Relaxed structures from a DFT study of these cases:
- a 2-atom Zn cluster on bare α-Al2O3(0001)
- a single Zn adatom on bare α-Al2O3(0001)
- a 3-atom Zn cluster on bare α-Al2O3(0001)
- a 4-atom Zn cluster on bare α-Al2O3(0001)
- a 5-atom Zn cluster on bare α-Al2O3(0001)
- a 6-atom Zn cluster on bare α-Al2O3(0001)

They can include metastable forms and reference structures, such as a clean host or a free molecule. Learned potentials proposed many of the starting structures, and made any amorphous part.

A slab (Al56O84Zn4), relaxed in rev-vdW-DF2 with the first 35 atoms held:
144
Lattice="12.5758 0 0 -6.2879 10.891 0 0 0 25.3" pbc="T T F"
Al 0.001 0 2
Al 8.085 1.556 2
Al 3.594 3.112 2
Al -0.897 4.668 2
Al 7.187 6.224 2
Al 2.696 7.78 2
Al -1.796 9.336 2
O 11.002 0.59 2.137
O 1.299 1.069 2.137
O 3.871 1.453 2.137
O 6.511 2.146 2.137
O 9.383 2.625 2.137
O -0.621 3.009 2.137
O 2.019 3.702 2.137
O 4.892 4.181 2.137
O 7.464 4.565 2.137
O -2.472 5.258 2.137
O 0.401 5.737 2.137
O 2.972 6.121 2.137
O 5.612 6.814 2.137
O -4.091 7.293 2.137
O -1.519 7.677 2.137
O 1.121 8.369 2.137
O 3.994 8.848 2.137
O 6.565 9.233 2.137
O -3.37 9.925 2.137
O -0.498 10.404 2.137
O 2.074 10.789 2.137
Al 5.39 1.038 3.002
Al 0.899 2.593 3.002
Al 8.984 4.149 3.002
Al 4.492 5.705 3.002
Al 0.001 7.261 3.002
Al -4.49 8.817 3.002
Al 3.594 10.373 3.002
Al 2.696 0.525 3.307
Al 10.784 2.07 3.304
Al 6.279 3.629 3.304
Al 1.801 5.186 3.307
Al -2.687 6.744 3.295
Al 5.385 8.303 3.305
Al 0.9 9.85 3.306
O 4.261 0.046 4.319
O 6.781 0.547 4.3
O 9.588 0.957 4.326
O -0.222 1.626 4.294
O 2.303 2.112 4.294
O 5.103 2.483 4.297
O 7.871 3.168 4.31
O 10.38 3.681 4.291
O 0.62 4.043 4.287
O 3.391 4.732 4.295
O 5.913 5.218 4.313
O 8.683 5.609 4.308
O -1.13 6.275 4.304
O 1.405 6.783 4.298
O 4.215 7.158 4.301
O 6.969 7.847 4.295
O -3.092 8.344 4.297
O -0.282 8.708 4.293
O 2.489 9.409 4.299
O 5.008 9.904 4.315
O -4.781 10.268 4.302
Al 0.005 0.033 5.223
Al 8.048 1.532 5.22
Al 3.59 3.108 5.207
Al -0.867 4.654 5.193
Al 7.169 6.246 5.215
Al 2.704 7.785 5.207
Al -1.776 9.317 5.209
Al 8.985 4.145 5.508
Al -4.497 8.832 5.548
Al 5.371 1.027 5.635
Al 4.483 5.693 5.632
Al 0.021 7.257 5.643
Al 3.603 10.382 5.637
Al 0.907 2.602 5.66
O 8.375 0.13 6.533
O 11.185 0.493 6.532
O 1.111 0.965 6.489
O 3.869 1.65 6.517
O 6.682 2.022 6.508
O -0.641 3.232 6.489
O 2.217 3.614 6.487
O 4.723 4.074 6.523
O 0.2 5.62 6.481
O 2.977 6.329 6.516
O 5.801 6.682 6.51
O 8.301 7.24 6.517
O -1.523 7.89 6.476
O 1.314 8.279 6.494
O 3.823 8.755 6.517
O -0.697 10.287 6.525
O 9.217 2.639 6.612
O 7.549 4.741 6.593
O -2.373 5.114 6.554
O 6.623 9.41 6.569
O -3.265 9.766 6.606
Al -2.656 6.759 7.446
Al 1.782 5.181 7.539
Al 0.888 9.823 7.547
Al 2.674 0.566 7.569
Al 10.84 2.085 7.585
Al 6.25 3.598 7.571
Al 5.37 8.306 7.55
Al 3.556 3.117 7.814
Al -0.84 4.658 7.809
Al 2.666 7.77 7.81
Al -1.76 9.314 7.849
Al 0.009 0.071 7.859
Al 8.064 1.538 7.859
Al 7.155 6.239 7.852
Al 8.953 4.132 8.112
Al -4.505 8.869 8.304
O 0.644 4.206 8.647
O 8.735 5.803 8.635
O -1.265 6.222 8.614
O 6.941 0.427 8.709
O 9.614 1.151 8.704
O -0.358 1.595 8.699
O 2.452 2.022 8.669
O 5.084 2.687 8.704
O 7.675 3.092 8.657
O -2.049 3.621 8.71
O 3.186 4.644 8.697
O 6.048 5.118 8.7
O 1.54 6.674 8.662
O 4.202 7.373 8.692
O 6.793 7.773 8.662
O -2.942 8.189 8.678
O -0.26 8.859 8.693
O 2.296 9.306 8.691
O 5.172 9.805 8.685
O -4.766 10.51 8.688
O -2.197 10.839 8.699
Al 5.368 1.032 8.928
Al 4.475 5.714 8.91
Al 3.596 10.377 8.891
Al 0.949 2.598 9.322
Al 0.018 7.239 9.253
Zn -2.916 6.71 10.392
Zn -2.144 4.218 10.959
Zn 0.456 3.689 11.469
Zn -0.659 6.161 11.556

A slab (Al56O84Zn4), relaxed in PBEsol with the first 35 atoms held:
144
Lattice="12.5758 0 0 -6.2879 10.891 0 0 0 25.3" pbc="T T F"
Al 0.001 0 2
Al 8.085 1.556 2
Al 3.594 3.112 2
Al -0.897 4.668 2
Al 7.187 6.224 2
Al 2.696 7.78 2
Al -1.796 9.336 2
O 11.002 0.59 2.137
O 1.299 1.069 2.137
O 3.871 1.453 2.137
O 6.511 2.146 2.137
O 9.383 2.625 2.137
O -0.621 3.009 2.137
O 2.019 3.702 2.137
O 4.892 4.181 2.137
O 7.464 4.565 2.137
O -2.472 5.258 2.137
O 0.401 5.737 2.137
O 2.972 6.121 2.137
O 5.612 6.814 2.137
O -4.091 7.293 2.137
O -1.519 7.677 2.137
O 1.121 8.369 2.137
O 3.994 8.848 2.137
O 6.565 9.233 2.137
O -3.37 9.925 2.137
O -0.498 10.404 2.137
O 2.074 10.789 2.137
Al 5.39 1.038 3.002
Al 0.899 2.593 3.002
Al 8.984 4.149 3.002
Al 4.492 5.705 3.002
Al 0.001 7.261 3.002
Al -4.49 8.817 3.002
Al 3.594 10.373 3.002
Al 2.698 0.516 3.298
Al 10.778 2.082 3.3
Al 6.293 3.627 3.297
Al 1.788 5.184 3.297
Al -2.692 6.741 3.299
Al 5.398 8.297 3.287
Al 0.893 9.859 3.296
O 4.288 0.074 4.286
O 6.806 0.567 4.304
O 9.594 0.93 4.294
O -0.235 1.602 4.317
O 2.285 2.105 4.293
O 5.096 2.508 4.311
O 7.865 3.179 4.284
O 10.387 3.667 4.29
O 0.605 4.037 4.296
O 3.374 4.728 4.3
O 5.885 5.236 4.277
O 8.707 5.599 4.274
O -1.1 6.289 4.287
O 1.417 6.772 4.304
O 4.19 7.166 4.298
O 6.959 7.836 4.288
O -3.084 8.34 4.287
O -0.274 8.714 4.29
O 2.48 9.399 4.287
O 4.992 9.901 4.291
O -4.77 10.266 4.281
Al 8.089 1.588 5.215
Al 3.56 3.095 5.208
Al -0.907 4.669 5.205
Al 7.214 6.209 5.177
Al 2.677 7.792 5.204
Al -1.786 9.343 5.189
Al -6.26 10.871 5.192
Al 4.494 5.699 5.509
Al 3.584 10.386 5.522
Al 5.398 1.048 5.613
Al 0.868 2.586 5.62
Al 8.99 4.153 5.646
Al -0.006 7.249 5.609
Al -4.464 8.811 5.624
O 6.565 9.453 6.449
O 8.427 0.067 6.55
O 1.084 0.956 6.508
O 3.879 1.678 6.507
O 6.694 2.04 6.512
O 9.195 2.516 6.478
O -0.632 3.203 6.528
O 2.176 3.575 6.496
O 7.451 4.786 6.452
O -2.276 5.165 6.472
O 0.225 5.638 6.513
O 5.731 6.685 6.499
O 8.282 7.179 6.461
O -1.506 7.886 6.493
O 1.311 8.232 6.494
O 3.814 8.796 6.505
O -3.174 9.836 6.464
O -0.667 10.316 6.499
O 11.085 0.402 6.627
O 4.704 4.175 6.569
O 3.061 6.307 6.581
Al 5.436 8.309 7.372
Al 2.684 0.485 7.52
Al -2.714 6.741 7.509
Al 0.89 9.86 7.536
Al 10.736 2.13 7.592
Al 6.344 3.651 7.556
Al 1.755 5.155 7.552
Al 8.094 1.621 7.844
Al 3.571 3.09 7.825
Al -0.961 4.67 7.815
Al 7.234 6.207 7.781
Al 2.676 7.788 7.834
Al -1.817 9.332 7.777
Al -6.259 10.868 7.833
Al 4.471 5.656 8.173
Al 3.594 10.421 8.212
O 3.165 4.631 8.639
O 6.058 5.155 8.628
O 8.726 5.789 8.619
O 4.264 7.348 8.626
O 6.813 7.793 8.586
O -2.943 8.232 8.609
O 2.32 9.328 8.626
O 6.973 0.461 8.658
O 9.601 1.157 8.675
O -0.414 1.502 8.685
O 2.45 1.974 8.669
O 5.118 2.708 8.659
O 7.717 3.142 8.666
O 10.493 3.596 8.692
O 0.578 4.253 8.685
O -1.318 6.205 8.673
O 1.569 6.669 8.679
O -0.284 8.935 8.66
O 5.148 9.718 8.673
O -4.754 10.419 8.654
O -2.203 10.858 8.659
Al 5.391 1.042 8.775
Al 0.875 2.59 8.809
Al -0.013 7.268 8.779
Al -4.449 8.809 9.218
Al 8.963 4.19 9.308
Zn 5.379 8.173 10.14
Zn 8.22 5.221 11.493
Zn -4.36 7.889 11.617
Zn 6.114 6.761 11.987

A slab (Al56O84Zn4), relaxed in rev-vdW-DF2 with the first 35 atoms held:
144
Lattice="12.5758 0 0 -6.2879 10.891 0 0 0 25.3" pbc="T T F"
Al 0.001 0 2
Al 8.085 1.556 2
Al 3.594 3.112 2
Al -0.897 4.668 2
Al 7.187 6.224 2
Al 2.696 7.78 2
Al -1.796 9.336 2
O 11.002 0.59 2.137
O 1.299 1.069 2.137
O 3.871 1.453 2.137
O 6.511 2.146 2.137
O 9.383 2.625 2.137
O -0.621 3.009 2.137
O 2.019 3.702 2.137
O 4.892 4.181 2.137
O 7.464 4.565 2.137
O -2.472 5.258 2.137
O 0.401 5.737 2.137
O 2.972 6.121 2.137
O 5.612 6.814 2.137
O -4.091 7.293 2.137
O -1.519 7.677 2.137
O 1.121 8.369 2.137
O 3.994 8.848 2.137
O 6.565 9.233 2.137
O -3.37 9.925 2.137
O -0.498 10.404 2.137
O 2.074 10.789 2.137
Al 5.39 1.038 3.002
Al 0.899 2.593 3.002
Al 8.984 4.149 3.002
Al 4.492 5.705 3.002
Al 0.001 7.261 3.002
Al -4.49 8.817 3.002
Al 3.594 10.373 3.002
Al 2.698 0.516 3.305
Al 10.779 2.081 3.307
Al 6.293 3.627 3.305
Al 1.789 5.184 3.305
Al -2.691 6.741 3.305
Al 5.397 8.298 3.296
Al 0.894 9.859 3.304
O 4.286 0.072 4.296
O 6.805 0.566 4.313
O 9.593 0.931 4.305
O -0.235 1.602 4.324
O 2.287 2.105 4.301
O 5.096 2.508 4.32
O 7.865 3.179 4.291
O 10.388 3.667 4.297
O 0.606 4.038 4.304
O 3.374 4.728 4.311
O 5.886 5.235 4.289
O 8.706 5.601 4.285
O -1.101 6.287 4.296
O 1.418 6.771 4.314
O 4.191 7.166 4.31
O 6.959 7.835 4.299
O -3.084 8.339 4.296
O -0.274 8.714 4.299
O 2.479 9.4 4.298
O 4.993 9.9 4.302
O -4.771 10.266 4.291
Al 8.088 1.587 5.222
Al 3.561 3.095 5.218
Al -0.905 4.668 5.214
Al 7.213 6.21 5.192
Al 2.678 7.794 5.213
Al -1.785 9.341 5.2
Al -6.262 10.872 5.203
Al 4.494 5.699 5.534
Al 3.585 10.387 5.549
Al 5.397 1.046 5.632
Al 0.871 2.586 5.636
Al -0.006 7.248 5.628
Al -4.465 8.811 5.637
Al 8.99 4.155 5.657
O 1.089 0.955 6.522
O 3.875 1.675 6.524
O 6.693 2.042 6.524
O 9.197 2.518 6.494
O -0.633 3.204 6.537
O 2.179 3.577 6.512
O 7.453 4.786 6.473
O -2.277 5.167 6.492
O 0.226 5.633 6.528
O 5.735 6.689 6.522
O 8.284 7.181 6.484
O -1.509 7.885 6.509
O 1.311 8.236 6.51
O 3.816 8.791 6.524
O 6.566 9.451 6.471
O -3.176 9.835 6.486
O -0.667 10.31 6.515
O 8.418 0.071 6.568
O 11.095 0.416 6.635
O 4.708 4.166 6.587
O 3.054 6.304 6.6
Al 5.437 8.309 7.403
Al 2.686 0.487 7.535
Al -2.711 6.74 7.528
Al 0.885 9.858 7.549
Al 10.742 2.129 7.595
Al 6.341 3.647 7.568
Al 1.755 5.152 7.565
Al 3.571 3.085 7.843
Al -0.953 4.671 7.832
Al 7.236 6.209 7.807
Al 2.672 7.786 7.848
Al -1.815 9.329 7.798
Al -6.257 10.875 7.848
Al 8.089 1.618 7.855
Al 4.471 5.657 8.247
Al 3.591 10.421 8.302
O 6.813 7.789 8.627
O -2.942 8.232 8.639
O 6.967 0.463 8.684
O 9.598 1.166 8.699
O -0.408 1.506 8.711
O 2.448 1.977 8.699
O 5.116 2.7 8.689
O 7.715 3.138 8.686
O -2.074 3.594 8.708
O 0.581 4.246 8.71
O 3.163 4.624 8.669
O 6.062 5.151 8.659
O 8.728 5.786 8.651
O -1.309 6.205 8.702
O 1.566 6.67 8.706
O 4.257 7.351 8.657
O -0.285 8.928 8.689
O 2.313 9.322 8.658
O 5.153 9.727 8.697
O -4.754 10.422 8.679
O -2.196 10.858 8.687
Al 5.391 1.04 8.88
Al 0.878 2.589 8.908
Al -0.011 7.268 8.886
Al -4.451 8.81 9.238
Al 8.97 4.179 9.318
Zn 5.345 8.181 10.241
Zn 8.251 5.122 11.573
Zn -4.306 7.942 11.697
Zn 6.135 6.733 12.104

A slab (Al56O84Zn5), relaxed in r2SCAN+rVV10 with the first 35 atoms held:
145
Lattice="12.5758 0 0 -6.2879 10.891 0 0 0 25.3" pbc="T T F"
Al 0.001 0 2
Al 8.085 1.556 2
Al 3.594 3.112 2
Al -0.897 4.668 2
Al 7.187 6.224 2
Al 2.696 7.78 2
Al -1.796 9.336 2
O 11.002 0.59 2.137
O 1.299 1.069 2.137
O 3.871 1.453 2.137
O 6.511 2.146 2.137
O 9.383 2.625 2.137
O -0.621 3.009 2.137
O 2.019 3.702 2.137
O 4.892 4.181 2.137
O 7.464 4.565 2.137
O -2.472 5.258 2.137
O 0.401 5.737 2.137
O 2.972 6.121 2.137
O 5.612 6.814 2.137
O -4.091 7.293 2.137
O -1.519 7.677 2.137
O 1.121 8.369 2.137
O 3.994 8.848 2.137
O 6.565 9.233 2.137
O -3.37 9.925 2.137
O -0.498 10.404 2.137
O 2.074 10.789 2.137
Al 5.39 1.038 3.002
Al 0.899 2.593 3.002
Al 8.984 4.149 3.002
Al 4.492 5.705 3.002
Al 0.001 7.261 3.002
Al -4.49 8.817 3.002
Al 3.594 10.373 3.002
Al 2.691 0.518 3.289
Al 10.781 2.07 3.284
Al 6.291 3.635 3.279
Al 1.8 5.188 3.285
Al -2.7 6.745 3.28
Al 5.391 8.299 3.287
Al 0.904 9.851 3.283
O 4.276 0.07 4.291
O 6.792 0.561 4.276
O 9.599 0.925 4.271
O -0.202 1.624 4.29
O 2.322 2.118 4.309
O 5.092 2.483 4.287
O 7.865 3.157 4.282
O 10.384 3.66 4.277
O 0.617 4.061 4.307
O 3.372 4.738 4.273
O 5.889 5.223 4.264
O 8.703 5.592 4.261
O -1.102 6.281 4.285
O 1.393 6.793 4.284
O 4.204 7.159 4.275
O 6.975 7.848 4.262
O -3.076 8.34 4.284
O -0.3 8.725 4.296
O 2.467 9.386 4.291
O 4.989 9.899 4.278
O -4.772 10.274 4.285
Al 7.184 6.227 5.138
Al 8.11 1.536 5.172
Al 3.596 3.155 5.184
Al -0.916 4.649 5.177
Al 2.71 7.769 5.197
Al -1.819 9.351 5.209
Al 6.287 10.887 5.189
Al 5.397 1.034 5.518
Al 0.004 7.27 5.514
Al 0.915 2.587 5.612
Al 8.981 4.132 5.597
Al 4.492 5.727 5.618
Al -4.508 8.824 5.62
Al 3.6 10.361 5.599
O 4.706 4.065 6.44
O 7.461 4.779 6.412
O -2.277 5.139 6.437
O 5.811 6.709 6.435
O 8.304 7.171 6.412
O 8.371 0.1 6.467
O 11.175 0.484 6.485
O 1.137 0.971 6.5
O 6.649 2.026 6.487
O 9.189 2.507 6.465
O -0.605 3.238 6.485
O 2.224 3.579 6.5
O 2.968 6.335 6.45
O -1.485 7.855 6.506
O 1.229 8.229 6.533
O 3.795 8.744 6.481
O 6.55 9.451 6.455
O -3.178 9.78 6.49
O -0.689 10.369 6.518
O 4 1.612 6.633
O 0.203 5.744 6.595
Al 6.296 3.683 7.334
Al -2.747 6.717 7.341
Al 10.774 2.07 7.491
Al 5.413 8.274 7.498
Al 0.899 9.855 7.536
Al 2.67 0.466 7.566
Al 1.867 5.192 7.551
Al 7.166 6.242 7.71
Al 8.1 1.548 7.755
Al 3.618 3.154 7.824
Al -0.92 4.641 7.789
Al 2.75 7.751 7.804
Al -1.855 9.3 7.849
Al 6.302 10.858 7.775
Al 5.343 1.018 8.225
Al 0.039 7.231 8.208
O 8.712 5.739 8.519
O 6.936 0.476 8.58
O 9.6 1.137 8.643
O -0.394 1.519 8.623
O 7.706 3.123 8.562
O 10.519 3.559 8.629
O 0.624 4.237 8.628
O 3.265 4.675 8.642
O 6.036 5.109 8.558
O -1.335 6.216 8.633
O 1.596 6.665 8.627
O 4.263 7.317 8.599
O 6.837 7.755 8.571
O -0.292 8.871 8.585
O 2.31 9.3 8.626
O 5.166 9.771 8.637
O -4.776 10.416 8.637
O 2.489 2.014 8.654
O 5.194 2.711 8.673
O -2.992 8.153 8.654
O -2.21 10.835 8.656
Al 0.907 2.581 8.817
Al 3.6 10.368 8.809
Al 8.994 4.135 9.158
Al 4.498 5.738 9.278
Al -4.544 8.819 9.284
Zn 6.422 3.657 10.129
Zn -2.709 6.611 10.152
Zn 8.132 5.177 11.481
Zn 5.723 5.769 11.473
Zn 7.773 7.629 11.463

A slab (Al56O84Zn5), relaxed in r2SCAN+rVV10 with the first 35 atoms held:
145
Lattice="12.5758 0 0 -6.2879 10.891 0 0 0 25.3" pbc="T T F"
Al 0.001 0 2
Al 8.085 1.556 2
Al 3.594 3.112 2
Al -0.897 4.668 2
Al 7.187 6.224 2
Al 2.696 7.78 2
Al -1.796 9.336 2
O 11.002 0.59 2.137
O 1.299 1.069 2.137
O 3.871 1.453 2.137
O 6.511 2.146 2.137
O 9.383 2.625 2.137
O -0.621 3.009 2.137
O 2.019 3.702 2.137
O 4.892 4.181 2.137
O 7.464 4.565 2.137
O -2.472 5.258 2.137
O 0.401 5.737 2.137
O 2.972 6.121 2.137
O 5.612 6.814 2.137
O -4.091 7.293 2.137
O -1.519 7.677 2.137
O 1.121 8.369 2.137
O 3.994 8.848 2.137
O 6.565 9.233 2.137
O -3.37 9.925 2.137
O -0.498 10.404 2.137
O 2.074 10.789 2.137
Al 5.39 1.038 3.002
Al 0.899 2.593 3.002
Al 8.984 4.149 3.002
Al 4.492 5.705 3.002
Al 0.001 7.261 3.002
Al -4.49 8.817 3.002
Al 3.594 10.373 3.002
Al 2.693 0.514 3.289
Al 10.78 2.077 3.289
Al 6.295 3.624 3.279
Al 1.788 5.186 3.284
Al -2.689 6.742 3.285
Al 5.396 8.306 3.278
Al 0.895 9.857 3.285
O 4.282 0.073 4.283
O 6.79 0.571 4.283
O 9.595 0.931 4.281
O -0.217 1.611 4.29
O 2.298 2.106 4.288
O 5.091 2.508 4.303
O 7.865 3.173 4.275
O 10.389 3.668 4.282
O 0.615 4.041 4.284
O 3.38 4.724 4.289
O 5.889 5.239 4.269
O 8.71 5.597 4.26
O -1.094 6.286 4.275
O 1.426 6.779 4.301
O 4.189 7.158 4.284
O 6.952 7.828 4.284
O -3.091 8.338 4.277
O -0.279 8.714 4.284
O 2.476 9.408 4.278
O 4.987 9.896 4.28
O -4.784 10.264 4.279
Al 8.092 1.563 5.179
Al 3.562 3.093 5.198
Al -0.894 4.668 5.188
Al 7.228 6.211 5.152
Al 2.687 7.82 5.179
Al -1.796 9.333 5.182
Al 6.286 10.884 5.186
Al 4.492 5.705 5.464
Al 5.387 1.034 5.586
Al 0.882 2.578 5.604
Al 9.01 4.148 5.62
Al -0.003 7.249 5.6
Al -4.483 8.82 5.622
Al 3.59 10.395 5.589
O 7.458 4.79 6.412
O -2.271 5.163 6.448
O 8.264 7.174 6.44
O 6.546 9.443 6.446
O -3.177 9.831 6.445
O 8.367 0.106 6.486
O 11.16 0.462 6.518
O 1.11 0.958 6.493
O 3.908 1.685 6.531
O 6.671 2.047 6.482
O 9.185 2.511 6.462
O -0.618 3.207 6.487
O 2.193 3.569 6.48
O 4.717 4.167 6.537
O 0.233 5.634 6.491
O 5.694 6.657 6.527
O -1.508 7.882 6.471
O 1.319 8.24 6.48
O 3.801 8.756 6.471
O -0.676 10.32 6.483
O 3.077 6.277 6.575
Al 6.364 3.649 7.394
Al 5.412 8.328 7.402
Al 2.666 0.463 7.518
Al 10.762 2.096 7.508
Al 1.754 5.151 7.538
Al -2.718 6.734 7.501
Al 0.887 9.869 7.479
Al 8.093 1.604 7.778
Al 3.559 3.087 7.814
Al -0.952 4.659 7.779
Al 7.243 6.229 7.756
Al 2.676 7.801 7.794
Al -1.838 9.31 7.761
Al -6.266 10.861 7.792
Al 4.449 5.694 8.019
O 6.97 0.471 8.621
O -0.413 1.495 8.649
O 7.691 3.149 8.612
O 10.502 3.564 8.607
O 0.587 4.227 8.646
O 3.201 4.641 8.595
O 6.027 5.126 8.56
O 8.715 5.747 8.574
O -1.305 6.194 8.637
O 1.558 6.679 8.632
O 4.246 7.347 8.6
O 6.793 7.774 8.579
O -2.978 8.224 8.568
O -0.285 8.923 8.612
O 2.294 9.319 8.638
O -4.766 10.39 8.617
O -2.203 10.848 8.631
Al 5.383 1.02 8.741
O 9.59 1.163 8.65
O 2.446 1.979 8.659
O 5.135 2.715 8.699
O 5.15 9.746 8.664
Al 0.87 2.572 8.84
Al -0.019 7.266 8.809
Al 3.584 10.403 8.753
Al 9.009 4.161 9.287
Al -4.464 8.795 9.29
Zn 6.084 3.932 10.29
Zn 5.391 7.761 10.273
Zn 8.327 5.03 11.512
Zn 7.782 7.671 11.506
Zn 6.033 5.909 11.805

A slab (Al56O84Zn5), relaxed in r2SCAN+rVV10 with the first 35 atoms held:
145
Lattice="12.5758 0 0 -6.2879 10.891 0 0 0 25.3" pbc="T T F"
Al 0.001 0 2
Al 8.085 1.556 2
Al 3.594 3.112 2
Al -0.897 4.668 2
Al 7.187 6.224 2
Al 2.696 7.78 2
Al -1.796 9.336 2
O 11.002 0.59 2.137
O 1.299 1.069 2.137
O 3.871 1.453 2.137
O 6.511 2.146 2.137
O 9.383 2.625 2.137
O -0.621 3.009 2.137
O 2.019 3.702 2.137
O 4.892 4.181 2.137
O 7.464 4.565 2.137
O -2.472 5.258 2.137
O 0.401 5.737 2.137
O 2.972 6.121 2.137
O 5.612 6.814 2.137
O -4.091 7.293 2.137
O -1.519 7.677 2.137
O 1.121 8.369 2.137
O 3.994 8.848 2.137
O 6.565 9.233 2.137
O -3.37 9.925 2.137
O -0.498 10.404 2.137
O 2.074 10.789 2.137
Al 5.39 1.038 3.002
Al 0.899 2.593 3.002
Al 8.984 4.149 3.002
Al 4.492 5.705 3.002
Al 0.001 7.261 3.002
Al -4.49 8.817 3.002
Al 3.594 10.373 3.002
Al 2.695 0.514 3.285
Al 10.778 2.074 3.289
Al 6.295 3.623 3.283
Al 1.788 5.188 3.278
Al -2.688 6.742 3.289
Al 5.394 8.307 3.279
Al 0.897 9.858 3.285
O 4.272 0.069 4.284
O 6.782 0.577 4.275
O 9.596 0.94 4.281
O -0.213 1.62 4.281
O 2.294 2.107 4.278
O 5.095 2.514 4.3
O 7.871 3.18 4.284
O 10.392 3.674 4.29
O 0.616 4.038 4.28
O 3.386 4.717 4.284
O 5.898 5.233 4.288
O 8.706 5.605 4.289
O -1.106 6.283 4.279
O 1.424 6.773 4.285
O 4.197 7.148 4.27
O 6.961 7.823 4.304
O -3.1 8.339 4.283
O -0.284 8.713 4.278
O 2.477 9.412 4.26
O 4.999 9.892 4.275
O -4.786 10.263 4.284
Al 12.567 0.004 5.18
Al 8.084 1.56 5.189
Al 3.563 3.085 5.18
Al -0.89 4.669 5.188
Al 7.218 6.205 5.199
Al 2.686 7.822 5.154
Al -1.793 9.336 5.183
Al 4.492 5.705 5.462
Al 5.403 1.04 5.6
Al 0.882 2.579 5.588
Al 9.005 4.143 5.604
Al -0.005 7.265 5.622
Al -4.486 8.816 5.586
Al 3.582 10.396 5.621
O 8.344 0.118 6.449
O 0.228 5.615 6.446
O -1.534 7.891 6.445
O 1.335 8.236 6.441
O 3.802 8.73 6.413
O 11.2 0.476 6.46
O 1.116 0.971 6.487
O 3.884 1.689 6.481
O 6.684 2.051 6.492
O 9.209 2.53 6.488
O -0.59 3.211 6.516
O 2.196 3.58 6.473
O 7.492 4.782 6.481
O -2.282 5.15 6.495
O 3.07 6.268 6.532
O 5.711 6.668 6.537
O 8.265 7.211 6.534
O 6.573 9.42 6.485
O -3.208 9.812 6.485
O -0.681 10.311 6.473
O 4.705 4.193 6.575
Al 1.759 5.189 7.409
Al 5.335 8.356 7.4
Al 2.688 0.5 7.481
Al 10.77 2.048 7.507
Al 6.342 3.61 7.54
Al -2.629 6.744 7.521
Al 0.919 9.837 7.503
Al 8.12 1.513 7.78
Al 3.586 3.082 7.796
Al -0.882 4.701 7.793
Al 7.226 6.205 7.815
Al 2.663 7.825 7.761
Al -1.751 9.31 7.763
Al 6.242 10.875 7.779
Al 4.523 5.673 8.006
O 6.968 0.439 8.639
O 9.63 1.09 8.608
O 2.462 1.994 8.641
O 5.116 2.676 8.633
O 7.724 3.062 8.648
O -1.985 3.562 8.65
O 3.196 4.67 8.602
O 6.057 5.12 8.595
O -1.224 6.236 8.62
O 1.552 6.663 8.584
O 4.228 7.321 8.562
O -2.901 8.225 8.633
O -0.241 8.867 8.571
O 2.345 9.342 8.578
O 5.107 9.755 8.61
O -4.79 10.469 8.622
O -2.194 10.849 8.614
O -0.411 1.501 8.651
O 0.663 4.253 8.66
O 8.743 5.795 8.661
O 6.76 7.755 8.703
Al -4.472 8.819 8.733
Al 5.397 1.017 8.811
Al 0.878 2.57 8.756
Al 9.017 4.134 8.843
Al 0.008 7.295 9.293
Al 3.575 10.39 9.286
Zn 2.307 5.457 10.283
Zn 5.255 7.91 10.301
Zn 1.142 7.554 11.515
Zn 3.17 9.373 11.513
Zn 3.543 6.955 11.827
